Relaxed structures from a DFT study of a stack of amorphous HfO2 on amorphous In2O3

They can include metastable forms and reference structures, such as a clean host or a free molecule. Learned potentials proposed many of the starting structures, and made any amorphous part.

A periodic cell (Hf40In52O158), relaxed in r2SCAN:
250
Lattice="11 0 0 0 11 0 0 0 26.2338" pbc="T T T"
O 10.883 9.493 0.012
Hf 7.718 8.142 0.212
Hf 5.577 5.487 0.327
O 9.526 7.151 0.264
O 5.839 9.472 0.258
O 10.992 4.578 0.408
O 3.89 6.458 0.527
In 9.84 0.237 0.632
O 1.067 0.836 0.571
In 1.808 5.702 0.571
O 7.734 0.873 0.746
O 2.721 3.684 0.994
O 2.793 9.678 1.116
In 5.731 0.347 1.392
In 0.764 2.916 1.42
In 4.321 8.296 1.42
O 3.782 1.276 1.595
O 6.499 7.191 1.643
O 8.665 9.338 1.669
O 9.905 1.99 1.892
In 10.721 8.324 1.898
In 7.928 2.869 2.044
O 5.578 4.61 2.105
O 1.508 7.246 2.079
In 2.123 0.152 2.452
O 6.1 2.021 2.641
In 4.187 3.071 2.701
O 1.012 4.752 2.899
O 8.254 4.728 3.024
O 0.198 10.184 3.065
O 5.622 10.164 3.223
O 1.371 1.953 3.292
In 7.484 9.175 3.335
O 4.253 7.498 3.396
In 6.497 5.935 3.454
In 10.151 5.335 3.618
O 10.031 7.457 3.746
In 2.358 6.436 3.788
In 10.285 1.424 3.916
O 8.245 1.993 4.092
O 3.498 4.508 4.178
O 7.157 7.571 4.505
O 2.675 10.554 4.501
In 6.336 0.943 4.57
O 4.344 1.991 4.651
In 1.571 3.603 4.666
O 10.425 3.415 4.764
In 4.23 9.04 4.854
O 7.893 10.426 4.939
In 0.787 9.58 5.035
O 2.236 8.039 5.282
O 6.413 4.997 5.414
In 8.295 3.573 5.516
O 1.267 5.584 5.566
O 10.71 0.461 5.693
O 9.226 5.484 5.673
In 8.954 7.514 5.655
In 4.795 3.704 5.819
In 3.197 0.86 6.136
O 6.687 2.374 6.226
O 5.091 10.673 6.165
O 1.83 2.546 6.441
O 10.364 8.886 6.473
O 4.614 7.899 6.641
In 8.987 10.543 6.666
In 10.754 4.934 7.019
In 2.619 6.721 6.993
In 6.017 6.324 7.15
O 4.175 5.184 7.237
O 7.579 7.879 7.191
O 9.629 3.095 7.423
In 0.323 1.579 7.532
O 4.207 2.323 7.47
O 1.878 10.882 7.608
In 5.998 1.352 7.885
In 5.719 9.314 7.882
O 1.567 5.013 8.134
O 7.399 10.749 8.08
O 10.082 6.461 8.302
O 10.117 0.096 8.398
In 2.964 3.599 8.544
O 7.28 5.132 8.591
O 1.696 7.69 8.577
In 0.373 9.266 8.579
O 4.702 10.934 9.016
In 8.268 7.156 9.089
O 5.938 7.625 9.114
In 8.693 3.479 9.336
O 1.502 2.152 9.362
In 2.657 0.332 9.603
O 6.622 2.364 9.613
In 0.703 6.059 9.713
O 9.562 8.85 9.693
O 10.448 4.352 9.969
In 8.619 10.793 9.997
O 4.039 4.179 10.185
In 6.031 4.47 10.177
O 1.343 9.971 10.442
O 9.325 1.794 10.629
O 6.676 9.989 10.846
In 5.576 0.796 10.875
In 0.351 2.876 11.086
O 7.92 7.292 11.185
In 5.678 7.99 11.17
O 3.597 1.115 11.342
O 7.833 4.253 11.293
O 3.567 7.424 11.256
O 0.46 7.147 11.448
O 1.665 4.726 11.528
O 5.733 5.883 11.735
In 9.688 8.263 11.812
In 1.995 8.597 11.868
In 3.651 5.411 11.961
O 9.036 10.282 12.061
In 8.279 2.58 12.425
O 6.729 1.183 12.51
O 0.962 1.594 12.741
In 7.671 5.848 12.743
O 10.227 3.678 12.866
In 0.225 5.506 12.948
In 3.041 2.233 13.034
O 4.448 3.701 13.119
O 5.832 8.667 13.193
In 7.197 10.248 13.225
O 0.209 9.047 13.291
In 10.491 10.995 13.328
O 9.501 6.788 13.407
O 3.122 9.081 13.554
O 9.27 1.572 14.015
O 7.206 3.506 14.161
O 1.593 3.949 14.228
O 3.98 6.092 14.163
O 3.653 1.022 14.604
Hf 0.124 2.665 14.605
O 6.716 6.036 14.58
O 0.785 6.453 14.738
Hf 4.525 8.102 14.72
O 8.745 9.303 14.676
Hf 5.396 4.336 14.802
In 2.248 10.441 14.83
O 6.897 0.366 15.146
O 0.505 0.557 15.137
Hf 10.445 8.04 15.127
Hf 2.43 5.522 15.524
Hf 7.938 2.224 15.607
O 9.686 3.657 15.645
O 1.202 8.842 15.724
O 6.174 8.44 15.848
O 3.593 3.872 15.931
O 3.865 9.767 16.084
Hf 4.929 0.636 16.194
O 5.902 2.622 16.25
O 9.238 6.553 16.268
O 3.344 7.197 16.335
Hf 7.154 6.851 16.444
Hf 8.085 10.09 16.481
O 9.138 0.851 16.588
O 0.893 2.461 16.605
O 5.702 5.375 16.707
O 10.055 9.399 16.898
Hf 9.402 4.756 17.286
Hf 0.089 0.774 17.398
O 1.737 5.074 17.372
Hf 2.276 8.537 17.389
O 8.042 3.25 17.465
O 6.254 10.734 17.479
O 3.667 1.187 17.627
Hf 2.572 3.139 17.647
O 7.846 8.386 17.758
O 1.53 10.432 17.871
Hf 6.244 4.003 17.999
O 0.663 7.503 18.136
O 7.655 5.631 18.244
O 4.403 3.459 18.554
O 10.61 4.464 18.791
Hf 9.918 8.631 18.803
O 8.486 10.393 18.818
O 10.085 1.565 19.04
O 1.501 1.685 18.955
Hf 6.577 9.683 19.119
O 3.175 9.054 19.204
Hf 2.929 0.166 19.37
Hf 1.211 5.838 19.371
O 5.844 7.845 19.37
O 2.134 3.905 19.637
O 3.152 6.281 19.573
O 9.071 7.193 19.899
O 4.97 10.728 19.909
Hf 0.244 2.936 20.132
O 6.144 4.471 20.082
Hf 7.155 6.405 20.21
O 10.51 9.898 20.243
Hf 8.949 0.6 20.428
Hf 4.098 3.674 20.525
Hf 4.036 7.679 20.511
O 7.213 1.797 20.593
O 0.524 7.416 20.66
O 3.675 1.709 20.782
O 7.192 10.238 21.058
O 0.292 4.912 21.189
O 1.937 10.754 21.21
O 9.589 2.487 21.343
O 8.437 5.134 21.291
Hf 5.63 0.776 21.534
O 5.491 6.653 21.509
Hf 0.858 9.099 21.728
Hf 7.458 3.487 21.83
Hf 9.911 6.53 21.837
O 1.097 2.468 21.994
O 3.203 4.722 21.985
O 7.811 7.594 21.99
O 2.799 8.064 22.05
O 5.381 2.852 22.149
O 9.337 0.117 22.374
O 10.023 8.523 22.639
O 4.266 10.925 22.731
Hf 2.479 1.061 22.822
Hf 8.055 9.555 22.881
Hf 1.326 4.443 23.023
O 6.472 4.778 23.202
O 0.654 6.454 23.219
Hf 10.24 1.782 23.286
Hf 6.503 6.797 23.377
O 6.795 0.315 23.518
O 8.217 2.766 23.511
Hf 4.45 4.396 23.617
O 6.17 8.827 23.639
O 0.823 0.594 23.824
O 3.003 2.818 23.817
O 1.167 9.034 23.819
O 9.211 6.279 23.893
O 10.76 3.652 24.007
O 4.577 6.432 23.972
Hf 2.638 7.308 24.01
O 2.509 5.226 24.511
Hf 5.041 10.301 24.536
Hf 10.482 7.868 24.683
O 8.591 9.01 24.799
O 3.149 0.426 24.869
O 3.537 8.91 24.915
O 9.371 1.115 25.022
Hf 7.444 1.764 25.103
In 9.406 4.749 25.328
O 6.901 6.552 25.421
O 4.987 3.882 25.512
O 5.495 1.128 25.584
O 1.29 7.375 25.609
Hf 1.792 10.085 25.559
In 3.549 2.241 25.878
O 7.847 3.593 26.185

A periodic cell (Hf40In52O158), relaxed in HSE06:
250
Lattice="11 0 0 0 11 0 0 0 26.2338" pbc="T T T"
O 10.874 9.494 0.027
Hf 7.717 8.116 0.245
O 9.519 7.166 0.301
O 5.787 9.46 0.296
O 10.995 4.537 0.401
Hf 5.558 5.514 0.352
O 3.861 6.46 0.532
In 9.833 0.231 0.642
O 1.044 0.852 0.576
In 1.786 5.677 0.586
O 7.737 0.843 0.744
O 2.714 3.671 0.997
O 2.74 9.708 1.105
In 5.729 0.349 1.404
In 0.76 2.899 1.425
In 4.23 8.312 1.384
O 3.784 1.286 1.613
O 6.5 7.131 1.63
O 8.641 9.325 1.703
O 9.899 1.96 1.922
In 10.721 8.32 1.911
In 7.944 2.859 2.042
O 5.575 4.618 2.125
O 1.496 7.222 2.074
In 2.105 0.163 2.456
O 6.12 2.027 2.632
In 4.204 3.081 2.703
O 1.004 4.742 2.9
O 8.302 4.732 2.956
O 0.218 10.153 3.071
O 1.352 1.955 3.298
O 5.642 10.228 3.261
In 6.592 5.91 3.435
O 4.187 7.604 3.367
In 7.471 9.226 3.368
In 10.162 5.325 3.622
In 2.354 6.464 3.789
O 10.07 7.431 3.757
In 10.28 1.47 3.951
O 8.248 2.051 4.122
O 3.491 4.526 4.168
O 7.206 7.571 4.461
O 2.66 10.585 4.519
In 6.34 0.985 4.578
O 4.362 2.035 4.656
In 1.585 3.616 4.657
O 10.445 3.436 4.802
In 4.203 9.081 4.859
In 0.782 9.595 5.035
O 7.89 10.473 4.956
O 2.225 8.056 5.292
O 6.424 5.016 5.409
In 8.304 3.578 5.576
O 1.288 5.593 5.568
In 8.973 7.51 5.64
O 10.698 0.472 5.696
O 9.227 5.483 5.667
In 4.796 3.748 5.813
In 3.202 0.895 6.137
O 6.686 2.396 6.243
O 5.071 10.71 6.172
O 1.819 2.546 6.423
O 10.353 8.902 6.458
O 4.628 7.945 6.629
In 8.989 10.546 6.674
In 10.77 4.943 6.998
In 2.616 6.742 6.987
In 6.017 6.361 7.142
O 4.178 5.236 7.213
O 7.596 7.86 7.168
O 9.642 3.122 7.45
In 0.334 1.584 7.535
O 4.206 2.374 7.462
O 1.886 10.919 7.625
In 5.99 1.383 7.89
In 5.707 9.356 7.878
O 1.563 5.019 8.137
O 7.395 10.771 8.069
O 10.068 6.429 8.3
O 10.122 0.108 8.394
O 1.663 7.694 8.548
In 2.965 3.623 8.554
O 7.274 5.15 8.604
In 0.391 9.301 8.588
O 4.704 10.971 9.011
In 8.274 7.174 9.069
O 5.95 7.677 9.097
O 1.509 2.175 9.367
In 8.71 3.508 9.36
In 2.669 0.364 9.61
O 6.612 2.378 9.616
In 0.681 6.072 9.696
O 9.578 8.864 9.681
O 10.45 4.37 10.015
In 8.62 10.799 9.996
O 4.052 4.222 10.164
In 6.041 4.476 10.176
O 1.39 9.973 10.429
O 9.319 1.808 10.626
O 6.685 10.006 10.821
In 5.595 0.804 10.873
In 0.364 2.896 11.1
O 7.937 7.305 11.159
In 5.685 8.003 11.153
O 3.624 1.138 11.334
O 7.826 4.252 11.311
O 3.582 7.435 11.264
O 0.47 7.158 11.431
O 1.677 4.74 11.544
O 5.743 5.902 11.712
In 9.7 8.268 11.796
In 2.003 8.597 11.857
In 3.662 5.422 11.95
O 9.045 10.278 12.057
In 8.284 2.579 12.433
O 6.755 1.167 12.497
O 0.977 1.603 12.731
In 7.674 5.875 12.716
O 10.239 3.683 12.874
In 0.231 5.511 12.939
In 3.059 2.221 13.037
O 4.435 3.709 13.11
O 5.826 8.689 13.169
In 7.207 10.245 13.223
O 0.203 9.055 13.28
In 10.495 10.996 13.327
O 9.507 6.79 13.376
O 3.108 9.097 13.54
O 9.282 1.567 14.009
O 7.194 3.457 14.167
O 1.593 3.952 14.24
O 3.984 6.095 14.156
O 3.655 1.017 14.605
Hf 0.13 2.665 14.6
O 6.743 5.995 14.558
O 0.786 6.453 14.723
Hf 4.51 8.107 14.702
O 8.741 9.292 14.672
Hf 5.406 4.324 14.793
In 2.251 10.44 14.832
O 6.905 0.351 15.148
O 0.518 0.557 15.122
Hf 10.445 8.035 15.114
Hf 2.434 5.515 15.513
Hf 7.944 2.207 15.612
O 9.683 3.631 15.655
O 1.195 8.85 15.719
O 6.163 8.404 15.817
O 3.605 3.876 15.93
O 3.865 9.764 16.07
Hf 4.935 0.626 16.196
O 5.907 2.604 16.261
O 9.233 6.529 16.258
O 3.329 7.206 16.312
Hf 7.155 6.835 16.427
Hf 8.092 10.073 16.48
O 9.151 0.828 16.588
O 0.903 2.455 16.601
O 5.716 5.356 16.685
O 10.039 9.349 16.897
Hf 9.394 4.741 17.285
Hf 0.099 0.78 17.399
O 1.749 5.068 17.365
Hf 2.266 8.535 17.382
O 8.037 3.238 17.467
O 6.257 10.713 17.473
O 3.669 1.172 17.627
Hf 2.58 3.138 17.641
O 7.822 8.372 17.748
O 1.52 10.425 17.879
Hf 6.242 3.992 17.992
O 0.663 7.494 18.135
O 7.647 5.618 18.239
O 4.407 3.444 18.559
O 10.615 4.452 18.78
Hf 9.913 8.613 18.813
O 8.489 10.367 18.822
O 1.51 1.684 18.947
O 10.097 1.544 19.045
Hf 6.578 9.668 19.117
O 3.182 9.055 19.187
Hf 2.93 0.158 19.373
Hf 1.209 5.828 19.363
O 5.842 7.839 19.388
O 2.14 3.9 19.631
O 3.136 6.298 19.57
O 9.039 7.196 19.911
O 4.977 10.714 19.918
Hf 0.249 2.925 20.13
O 6.142 4.454 20.081
Hf 7.142 6.39 20.224
O 10.503 9.884 20.252
Hf 8.96 0.575 20.436
Hf 4.104 3.651 20.528
Hf 4.023 7.685 20.512
O 7.223 1.779 20.619
O 0.489 7.409 20.648
O 3.676 1.688 20.791
O 7.2 10.221 21.061
O 0.289 4.894 21.177
O 1.934 10.735 21.215
O 9.611 2.447 21.347
O 8.432 5.118 21.294
Hf 5.644 0.754 21.543
O 5.472 6.651 21.506
Hf 0.845 9.081 21.737
Hf 7.444 3.479 21.844
Hf 9.904 6.515 21.846
O 1.11 2.455 21.99
O 3.208 4.697 21.979
O 7.801 7.56 22.025
O 2.776 8.065 22.046
O 5.383 2.835 22.146
O 9.337 0.089 22.383
O 10.01 8.495 22.651
O 4.27 10.924 22.744
Hf 2.495 1.06 22.813
Hf 8.047 9.534 22.895
Hf 1.33 4.431 23.006
O 6.451 4.779 23.194
O 0.679 6.445 23.178
Hf 10.246 1.755 23.284
Hf 6.451 6.802 23.385
O 6.792 0.298 23.527
O 8.222 2.748 23.513
Hf 4.434 4.39 23.631
O 6.148 8.831 23.637
O 0.841 0.576 23.824
O 3.015 2.808 23.822
O 1.137 9.013 23.837
O 9.269 6.237 23.928
O 10.775 3.62 23.994
O 4.54 6.433 23.968
Hf 2.599 7.297 24.014
O 2.503 5.209 24.493
Hf 5.022 10.294 24.553
Hf 10.463 7.849 24.704
O 8.567 8.975 24.808
O 3.155 0.443 24.88
O 3.494 8.921 24.921
O 9.38 1.091 25.023
Hf 7.456 1.735 25.107
In 9.429 4.679 25.31
O 6.875 6.554 25.413
O 4.988 3.894 25.526
Hf 1.76 10.127 25.537
O 5.501 1.116 25.598
O 1.251 7.311 25.604
In 3.568 2.248 25.889
O 7.886 3.545 26.182
